Relaxed structures from a DFT study of the reaction SiH2(g) + CH3* → CH2(SiH3)* (insertion in a surface bond) at a surface Si atom at a step's edge on otherwise H-covered 4H-SiC(000-1) with bilayer steps

They can include metastable forms and reference structures, such as a clean host or a free molecule. Learned potentials proposed many of the starting structures, and made any amorphous part.

A slab (C81H76Si81), relaxed in r2SCAN+rVV10 with the first 96 atoms held:
238
Lattice="12.2996 0 0 0 21.3035 0 0 0 22.5" pbc="T T F"
H 0 0 6
H 3.075 0 6
H 6.15 0 6
H 9.225 0 6
H 1.537 2.663 6
H 4.612 2.663 6
H 7.687 2.663 6
H 10.762 2.663 6
H 0 5.326 6
H 3.075 5.326 6
H 6.15 5.326 6
H 9.225 5.326 6
H 1.537 7.989 6
H 4.612 7.989 6
H 7.687 7.989 6
H 10.762 7.989 6
H 0 10.652 6
H 3.075 10.652 6
H 6.15 10.652 6
H 9.225 10.652 6
H 1.537 13.315 6
H 4.612 13.315 6
H 7.687 13.315 6
H 10.762 13.315 6
H 0 15.978 6
H 3.075 15.978 6
H 6.15 15.978 6
H 9.225 15.978 6
H 1.537 18.641 6
H 4.612 18.641 6
H 7.687 18.641 6
H 10.762 18.641 6
Si 0 0 7.49
Si 3.075 0 7.49
Si 6.15 0 7.49
Si 9.225 0 7.49
Si 1.537 2.663 7.49
Si 4.612 2.663 7.49
Si 7.687 2.663 7.49
Si 10.762 2.663 7.49
Si 0 5.326 7.49
Si 3.075 5.326 7.49
Si 6.15 5.326 7.49
Si 9.225 5.326 7.49
Si 1.537 7.989 7.49
Si 4.612 7.989 7.49
Si 7.687 7.989 7.49
Si 10.762 7.989 7.49
Si 0 10.652 7.49
Si 3.075 10.652 7.49
Si 6.15 10.652 7.49
Si 9.225 10.652 7.49
Si 1.537 13.315 7.49
Si 4.612 13.315 7.49
Si 7.687 13.315 7.49
Si 10.762 13.315 7.49
Si 0 15.978 7.49
Si 3.075 15.978 7.49
Si 6.15 15.978 7.49
Si 9.225 15.978 7.49
Si 1.537 18.641 7.49
Si 4.612 18.641 7.49
Si 7.687 18.641 7.49
Si 10.762 18.641 7.49
C 0 1.775 8.117
C 3.075 1.775 8.117
C 6.15 1.775 8.117
C 9.225 1.775 8.117
C 1.537 4.438 8.117
C 4.612 4.438 8.117
C 7.687 4.438 8.117
C 10.762 4.438 8.117
C 0 7.101 8.117
C 3.075 7.101 8.117
C 6.15 7.101 8.117
C 9.225 7.101 8.117
C 1.537 9.764 8.117
C 4.612 9.764 8.117
C 7.687 9.764 8.117
C 10.762 9.764 8.117
C 0 12.427 8.117
C 3.075 12.427 8.117
C 6.15 12.427 8.117
C 9.225 12.427 8.117
C 1.537 15.09 8.117
C 4.612 15.09 8.117
C 7.687 15.09 8.117
C 10.762 15.09 8.117
C 0 17.753 8.117
C 3.075 17.753 8.117
C 6.15 17.753 8.117
C 9.225 17.753 8.117
C 1.537 20.416 8.117
C 4.612 20.416 8.117
C 7.687 20.416 8.117
C 10.762 20.416 8.117
Si 0 1.778 10.003
Si 3.072 1.777 10
Si 6.148 1.756 10.005
Si 9.225 1.777 10.003
Si 1.534 4.441 9.998
Si 4.593 4.446 10.003
Si 7.71 4.449 9.98
Si 10.764 4.442 10
Si 0 7.106 10.001
Si 3.07 7.107 9.999
Si 6.149 7.103 10.004
Si 9.228 7.107 9.999
Si 1.537 9.763 10
Si 4.617 9.756 10.009
Si 7.683 9.757 10.009
Si 10.762 9.763 10
Si 0 12.424 9.999
Si 3.076 12.423 9.998
Si 6.15 12.423 9.998
Si 9.224 12.423 9.998
Si 1.537 15.09 10.008
Si 4.612 15.09 10.008
Si 7.687 15.09 10.008
Si 10.762 15.09 10.008
Si 0 17.747 10.014
Si 3.074 17.746 10.014
Si 6.149 17.746 10.014
Si 9.225 17.746 10.014
Si 1.537 20.422 9.986
Si 4.61 20.419 9.984
Si 7.687 20.419 9.987
Si 10.762 20.422 9.986
C 1.536 0.888 10.59
C 4.607 0.883 10.584
C 7.689 0.887 10.595
C 10.762 0.889 10.591
C -0.001 3.554 10.592
C 3.068 3.551 10.588
C 6.155 3.555 10.558
C 9.225 3.553 10.591
C 1.536 6.216 10.583
C 4.607 6.214 10.577
C 7.691 6.211 10.573
C 10.762 6.216 10.583
C 0 8.876 10.632
C 3.073 8.875 10.632
C 9.226 8.875 10.632
C 1.537 11.535 10.63
C 4.614 11.534 10.629
C 7.686 11.534 10.629
C 10.762 11.535 10.63
C 0 14.197 10.628
C 3.075 14.196 10.628
C 6.15 14.196 10.628
C 9.224 14.196 10.628
C -0.001 19.537 10.567
C 3.074 19.536 10.567
C 6.149 19.537 10.567
C 9.225 19.537 10.567
C 6.15 8.857 10.667
C 1.537 16.868 10.663
C 4.612 16.868 10.663
C 7.687 16.868 10.663
C 10.762 16.868 10.663
H 1.54 0.885 11.692
H 4.608 0.88 11.684
H 7.687 0.878 11.696
H 10.761 0.884 11.692
H 0.001 3.558 11.693
H 3.075 3.553 11.689
H 6.346 3.639 11.684
H 9.214 3.563 11.692
H 1.538 6.2 11.682
H 4.587 6.191 11.673
H 7.712 6.179 11.669
H 10.761 6.202 11.683
H 0 19.584 11.661
H 3.076 19.585 11.66
H 6.147 19.586 11.661
H 9.225 19.584 11.661
Si 0 8.876 12.514
Si 3.071 8.881 12.513
Si 9.227 8.881 12.513
Si 1.537 11.525 12.52
Si 4.611 11.526 12.519
Si 7.689 11.527 12.519
Si 10.763 11.525 12.52
Si 0 14.181 12.517
Si 3.074 14.181 12.516
Si 6.15 14.18 12.517
Si 9.225 14.181 12.516
Si 6.15 8.858 12.575
Si 1.537 16.85 12.564
Si 4.612 16.849 12.564
Si 7.687 16.849 12.565
Si 10.762 16.85 12.564
H 0 7.475 13.04
H 3.056 7.479 13.036
H 9.242 7.479 13.036
C 1.534 9.746 13.121
C 10.765 9.746 13.12
C 4.603 9.757 13.123
C 7.696 9.757 13.123
C 0 12.407 13.116
C 3.073 12.408 13.115
C 6.15 12.406 13.116
C 9.226 12.408 13.115
C 1.537 15.058 13.114
C 4.612 15.056 13.114
C 7.687 15.057 13.114
C 10.762 15.058 13.114
H 5.475 2.025 13.336
C 0 17.608 13.312
C 3.075 17.607 13.312
C 6.15 17.607 13.313
C 9.224 17.607 13.313
H 0 18.699 13.304
H 3.076 18.697 13.304
H 6.149 18.698 13.304
H 9.223 18.698 13.305
H 4.682 4.078 13.376
Si 6.052 3.425 13.499
H 5.257 6.644 13.457
H 7.026 6.628 13.45
C 6.148 7.26 13.572
H 1.536 9.747 14.22
H 10.763 9.746 14.22
H 4.583 9.767 14.223
H 7.716 9.767 14.222
H 0 12.413 14.217
H 3.075 12.413 14.216
H 6.15 12.412 14.216
H 9.224 12.413 14.216
H 1.537 15.045 14.215
H 4.612 15.044 14.215
H 7.688 15.044 14.215
H 10.762 15.045 14.215
H 0 17.305 14.368
H 3.075 17.304 14.368
H 6.149 17.304 14.368
H 9.225 17.304 14.368
H 6.155 7.604 14.613

A slab (C81H76Si81), relaxed in r2SCAN+rVV10 with the first 96 atoms held:
238
Lattice="12.2996 0 0 0 21.3035 0 0 0 22.5" pbc="T T F"
H 0 0 6
H 3.075 0 6
H 6.15 0 6
H 9.225 0 6
H 1.537 2.663 6
H 4.612 2.663 6
H 7.687 2.663 6
H 10.762 2.663 6
H 0 5.326 6
H 3.075 5.326 6
H 6.15 5.326 6
H 9.225 5.326 6
H 1.537 7.989 6
H 4.612 7.989 6
H 7.687 7.989 6
H 10.762 7.989 6
H 0 10.652 6
H 3.075 10.652 6
H 6.15 10.652 6
H 9.225 10.652 6
H 1.537 13.315 6
H 4.612 13.315 6
H 7.687 13.315 6
H 10.762 13.315 6
H 0 15.978 6
H 3.075 15.978 6
H 6.15 15.978 6
H 9.225 15.978 6
H 1.537 18.641 6
H 4.612 18.641 6
H 7.687 18.641 6
H 10.762 18.641 6
Si 0 0 7.49
Si 3.075 0 7.49
Si 6.15 0 7.49
Si 9.225 0 7.49
Si 1.537 2.663 7.49
Si 4.612 2.663 7.49
Si 7.687 2.663 7.49
Si 10.762 2.663 7.49
Si 0 5.326 7.49
Si 3.075 5.326 7.49
Si 6.15 5.326 7.49
Si 9.225 5.326 7.49
Si 1.537 7.989 7.49
Si 4.612 7.989 7.49
Si 7.687 7.989 7.49
Si 10.762 7.989 7.49
Si 0 10.652 7.49
Si 3.075 10.652 7.49
Si 6.15 10.652 7.49
Si 9.225 10.652 7.49
Si 1.537 13.315 7.49
Si 4.612 13.315 7.49
Si 7.687 13.315 7.49
Si 10.762 13.315 7.49
Si 0 15.978 7.49
Si 3.075 15.978 7.49
Si 6.15 15.978 7.49
Si 9.225 15.978 7.49
Si 1.537 18.641 7.49
Si 4.612 18.641 7.49
Si 7.687 18.641 7.49
Si 10.762 18.641 7.49
C 0 1.775 8.117
C 3.075 1.775 8.117
C 6.15 1.775 8.117
C 9.225 1.775 8.117
C 1.537 4.438 8.117
C 4.612 4.438 8.117
C 7.687 4.438 8.117
C 10.762 4.438 8.117
C 0 7.101 8.117
C 3.075 7.101 8.117
C 6.15 7.101 8.117
C 9.225 7.101 8.117
C 1.537 9.764 8.117
C 4.612 9.764 8.117
C 7.687 9.764 8.117
C 10.762 9.764 8.117
C 0 12.427 8.117
C 3.075 12.427 8.117
C 6.15 12.427 8.117
C 9.225 12.427 8.117
C 1.537 15.09 8.117
C 4.612 15.09 8.117
C 7.687 15.09 8.117
C 10.762 15.09 8.117
C 0 17.753 8.117
C 3.075 17.753 8.117
C 6.15 17.753 8.117
C 9.225 17.753 8.117
C 1.537 20.416 8.117
C 4.612 20.416 8.117
C 7.687 20.416 8.117
C 10.762 20.416 8.117
Si 0 1.779 10.003
Si 3.075 1.779 10.003
Si 6.15 1.78 10.003
Si 9.225 1.779 10.003
Si 1.538 4.44 10
Si 4.612 4.433 9.994
Si 7.689 4.434 9.996
Si 10.761 4.44 9.999
Si -0.001 7.103 10.001
Si 3.071 7.102 9.997
Si 6.15 7.096 10.003
Si 9.228 7.103 9.996
Si 1.536 9.763 9.999
Si 4.613 9.757 10.007
Si 7.687 9.757 10.007
Si 10.763 9.763 9.999
Si 0 12.425 9.998
Si 3.074 12.424 9.998
Si 6.15 12.424 9.997
Si 9.225 12.424 9.998
Si 1.537 15.091 10.008
Si 4.612 15.091 10.008
Si 7.687 15.091 10.008
Si 10.762 15.091 10.008
Si 0 17.748 10.013
Si 3.075 17.748 10.014
Si 6.15 17.748 10.014
Si 9.225 17.748 10.014
Si 1.537 20.423 9.986
Si 4.612 20.424 9.986
Si 7.687 20.424 9.986
Si 10.762 20.423 9.986
C 1.537 0.889 10.591
C 4.612 0.889 10.591
C 7.687 0.889 10.591
C 10.762 0.889 10.591
C 0 3.555 10.592
C 3.075 3.554 10.592
C 6.15 3.554 10.588
C 9.226 3.554 10.591
C 1.537 6.216 10.583
C 4.608 6.21 10.572
C 7.693 6.212 10.57
C 10.762 6.216 10.583
C 0 8.875 10.632
C 3.073 8.874 10.632
C 9.226 8.874 10.631
C 1.537 11.535 10.63
C 4.613 11.534 10.629
C 7.686 11.534 10.629
C 10.762 11.535 10.63
C 0 14.196 10.628
C 3.075 14.196 10.628
C 6.15 14.196 10.628
C 9.224 14.196 10.628
C 0 19.537 10.567
C 3.075 19.538 10.567
C 6.15 19.538 10.567
C 9.225 19.538 10.567
C 6.149 8.859 10.666
C 1.537 16.868 10.663
C 4.612 16.868 10.663
C 7.687 16.868 10.663
C 10.762 16.868 10.663
H 1.538 0.884 11.692
H 4.613 0.887 11.692
H 7.686 0.886 11.692
H 10.762 0.884 11.692
H -0.001 3.558 11.693
H 3.085 3.558 11.693
H 6.146 3.559 11.689
H 9.218 3.562 11.692
H 1.537 6.2 11.683
H 4.582 6.166 11.667
H 7.733 6.168 11.664
H 10.759 6.199 11.683
H 0 19.585 11.661
H 3.075 19.585 11.661
H 6.15 19.585 11.661
H 9.225 19.585 11.661
Si -0.001 8.873 12.513
Si 3.067 8.882 12.509
Si 9.228 8.878 12.51
Si 1.535 11.525 12.52
Si 4.609 11.531 12.516
Si 7.689 11.53 12.517
Si 10.762 11.523 12.52
Si -0.001 14.18 12.516
Si 3.073 14.181 12.516
Si 6.149 14.181 12.516
Si 9.225 14.181 12.516
Si 6.151 8.89 12.556
Si 1.537 16.849 12.564
Si 4.612 16.849 12.564
Si 7.687 16.849 12.564
Si 10.762 16.849 12.564
H 0.001 7.473 13.04
H 3.059 7.481 13.038
H 9.222 7.476 13.037
C 1.533 9.746 13.121
C 10.763 9.742 13.122
C 4.602 9.756 13.125
C 7.696 9.756 13.125
C -0.001 12.405 13.117
C 3.072 12.407 13.116
C 6.149 12.405 13.116
C 9.226 12.407 13.116
C 1.536 15.056 13.114
C 4.612 15.056 13.114
C 7.687 15.056 13.114
C 10.762 15.057 13.114
H 7.008 6.676 13.334
C 0 17.607 13.313
C 3.075 17.606 13.313
C 6.149 17.605 13.313
C 9.224 17.606 13.313
H 0 18.697 13.303
H 3.075 18.696 13.303
H 6.149 18.696 13.303
H 9.224 18.696 13.303
H 5.16 6.747 13.384
H 7.825 4.806 13.543
C 6.1 7.258 13.571
H 1.535 9.745 14.22
H 10.762 9.742 14.221
H 4.584 9.772 14.224
H 7.714 9.768 14.225
H -0.001 12.412 14.217
H 3.075 12.413 14.216
H 6.149 12.413 14.216
H 9.224 12.413 14.216
H 1.537 15.044 14.215
H 4.612 15.044 14.215
H 7.687 15.044 14.215
H 10.762 15.044 14.215
Si 6.576 4.896 14.423
H 0 17.305 14.369
H 3.075 17.304 14.369
H 6.149 17.303 14.369
H 9.224 17.304 14.369
H 6.134 7.598 14.607
H 7.363 5.57 15.538

A slab (C81H76Si81), relaxed in r2SCAN+rVV10 with the first 96 atoms held:
238
Lattice="12.2996 0 0 0 21.3035 0 0 0 22.5" pbc="T T F"
H 0 0 6
H 3.075 0 6
H 6.15 0 6
H 9.225 0 6
H 1.537 2.663 6
H 4.612 2.663 6
H 7.687 2.663 6
H 10.762 2.663 6
H 0 5.326 6
H 3.075 5.326 6
H 6.15 5.326 6
H 9.225 5.326 6
H 1.537 7.989 6
H 4.612 7.989 6
H 7.687 7.989 6
H 10.762 7.989 6
H 0 10.652 6
H 3.075 10.652 6
H 6.15 10.652 6
H 9.225 10.652 6
H 1.537 13.315 6
H 4.612 13.315 6
H 7.687 13.315 6
H 10.762 13.315 6
H 0 15.978 6
H 3.075 15.978 6
H 6.15 15.978 6
H 9.225 15.978 6
H 1.537 18.641 6
H 4.612 18.641 6
H 7.687 18.641 6
H 10.762 18.641 6
Si 0 0 7.49
Si 3.075 0 7.49
Si 6.15 0 7.49
Si 9.225 0 7.49
Si 1.537 2.663 7.49
Si 4.612 2.663 7.49
Si 7.687 2.663 7.49
Si 10.762 2.663 7.49
Si 0 5.326 7.49
Si 3.075 5.326 7.49
Si 6.15 5.326 7.49
Si 9.225 5.326 7.49
Si 1.537 7.989 7.49
Si 4.612 7.989 7.49
Si 7.687 7.989 7.49
Si 10.762 7.989 7.49
Si 0 10.652 7.49
Si 3.075 10.652 7.49
Si 6.15 10.652 7.49
Si 9.225 10.652 7.49
Si 1.537 13.315 7.49
Si 4.612 13.315 7.49
Si 7.687 13.315 7.49
Si 10.762 13.315 7.49
Si 0 15.978 7.49
Si 3.075 15.978 7.49
Si 6.15 15.978 7.49
Si 9.225 15.978 7.49
Si 1.537 18.641 7.49
Si 4.612 18.641 7.49
Si 7.687 18.641 7.49
Si 10.762 18.641 7.49
C 0 1.775 8.117
C 3.075 1.775 8.117
C 6.15 1.775 8.117
C 9.225 1.775 8.117
C 1.537 4.438 8.117
C 4.612 4.438 8.117
C 7.687 4.438 8.117
C 10.762 4.438 8.117
C 0 7.101 8.117
C 3.075 7.101 8.117
C 6.15 7.101 8.117
C 9.225 7.101 8.117
C 1.537 9.764 8.117
C 4.612 9.764 8.117
C 7.687 9.764 8.117
C 10.762 9.764 8.117
C 0 12.427 8.117
C 3.075 12.427 8.117
C 6.15 12.427 8.117
C 9.225 12.427 8.117
C 1.537 15.09 8.117
C 4.612 15.09 8.117
C 7.687 15.09 8.117
C 10.762 15.09 8.117
C 0 17.753 8.117
C 3.075 17.753 8.117
C 6.15 17.753 8.117
C 9.225 17.753 8.117
C 1.537 20.416 8.117
C 4.612 20.416 8.117
C 7.687 20.416 8.117
C 10.762 20.416 8.117
Si -0.001 1.779 10.003
Si 3.075 1.778 10.002
Si 6.151 1.78 10.004
Si 9.225 1.78 10.004
Si 1.537 4.44 9.999
Si 4.613 4.435 9.996
Si 7.691 4.435 9.993
Si 10.76 4.44 10
Si -0.001 7.103 10.001
Si 3.072 7.103 9.997
Si 6.151 7.097 10.003
Si 9.229 7.103 9.995
Si 1.536 9.763 9.999
Si 4.613 9.757 10.007
Si 7.686 9.757 10.006
Si 10.763 9.763 9.999
Si -0.001 12.424 9.998
Si 3.075 12.423 9.998
Si 6.15 12.424 9.997
Si 9.224 12.423 9.998
Si 1.537 15.09 10.008
Si 4.612 15.091 10.008
Si 7.687 15.091 10.008
Si 10.762 15.09 10.008
Si 0 17.748 10.013
Si 3.075 17.748 10.014
Si 6.15 17.748 10.014
Si 9.225 17.748 10.014
Si 1.537 20.423 9.986
Si 4.613 20.423 9.986
Si 7.687 20.424 9.986
Si 10.762 20.423 9.986
C 1.537 0.889 10.591
C 4.612 0.89 10.591
C 7.687 0.89 10.591
C 10.762 0.889 10.591
C 0 3.555 10.591
C 3.074 3.554 10.591
C 6.151 3.556 10.592
C 9.225 3.554 10.591
C 1.537 6.216 10.583
C 4.608 6.212 10.574
C 7.694 6.212 10.567
C 10.762 6.216 10.584
C -0.001 8.875 10.632
C 3.073 8.874 10.632
C 9.226 8.875 10.63
C 1.537 11.535 10.63
C 4.613 11.533 10.629
C 7.686 11.533 10.629
C 10.762 11.535 10.63
C 0 14.196 10.628
C 3.075 14.196 10.628
C 6.149 14.196 10.628
C 9.224 14.196 10.628
C 0 19.537 10.567
C 3.075 19.538 10.567
C 6.15 19.538 10.567
C 9.225 19.538 10.567
C 6.149 8.859 10.665
C 1.537 16.868 10.663
C 4.612 16.868 10.663
C 7.687 16.868 10.663
C 10.762 16.868 10.663
H 1.537 0.883 11.692
H 4.613 0.884 11.692
H 7.688 0.887 11.692
H 10.761 0.885 11.692
H 3.074 3.556 11.692
H 6.163 3.563 11.694
H 9.212 3.568 11.692
H 12.297 3.558 11.693
H 1.536 6.2 11.682
H 4.587 6.183 11.669
H 7.741 6.153 11.66
H 10.757 6.198 11.683
H 0 19.585 11.661
H 3.075 19.585 11.661
H 6.15 19.585 11.661
H 9.225 19.585 11.661
Si 3.066 8.88 12.51
Si 9.227 8.878 12.509
Si 12.298 8.872 12.513
Si 1.535 11.524 12.52
Si 4.609 11.529 12.517
Si 7.689 11.529 12.517
Si 10.762 11.522 12.52
Si -0.001 14.179 12.516
Si 3.074 14.18 12.516
Si 6.149 14.18 12.516
Si 9.225 14.18 12.516
Si 6.15 8.882 12.557
Si 1.537 16.848 12.564
Si 4.612 16.848 12.564
Si 7.687 16.848 12.564
Si 10.762 16.849 12.564
H 0 7.472 13.04
H 3.055 7.478 13.037
H 9.224 7.474 13.033
C 1.533 9.745 13.121
C 10.762 9.742 13.121
C 4.601 9.752 13.125
C 7.695 9.755 13.123
C 3.072 12.405 13.116
C 6.149 12.404 13.116
C 9.226 12.406 13.116
C 12.298 12.404 13.117
C 1.536 15.055 13.114
C 4.612 15.055 13.114
C 7.687 15.055 13.114
C 10.762 15.056 13.114
H 7.011 6.653 13.277
C 0 17.606 13.313
C 3.075 17.605 13.313
C 6.149 17.605 13.313
C 9.224 17.605 13.313
H 0 18.697 13.303
H 3.075 18.695 13.303
H 6.149 18.695 13.303
H 9.224 18.696 13.303
H 5.219 6.67 13.478
C 6.122 7.266 13.574
H 1.534 9.745 14.22
H 10.76 9.741 14.221
H 4.584 9.767 14.225
H 7.713 9.766 14.223
H -0.001 12.411 14.217
H 3.075 12.412 14.216
H 6.149 12.411 14.216
H 9.223 12.412 14.216
H 1.537 15.043 14.215
H 4.612 15.043 14.215
H 7.687 15.043 14.215
H 10.762 15.044 14.215
H 0 17.304 14.369
H 3.075 17.303 14.369
H 6.149 17.303 14.369
H 9.224 17.303 14.369
Si 7.565 5.198 14.477
H 6.216 7.596 14.61
H 6.254 4.902 15.185
H 8.024 6.169 15.552
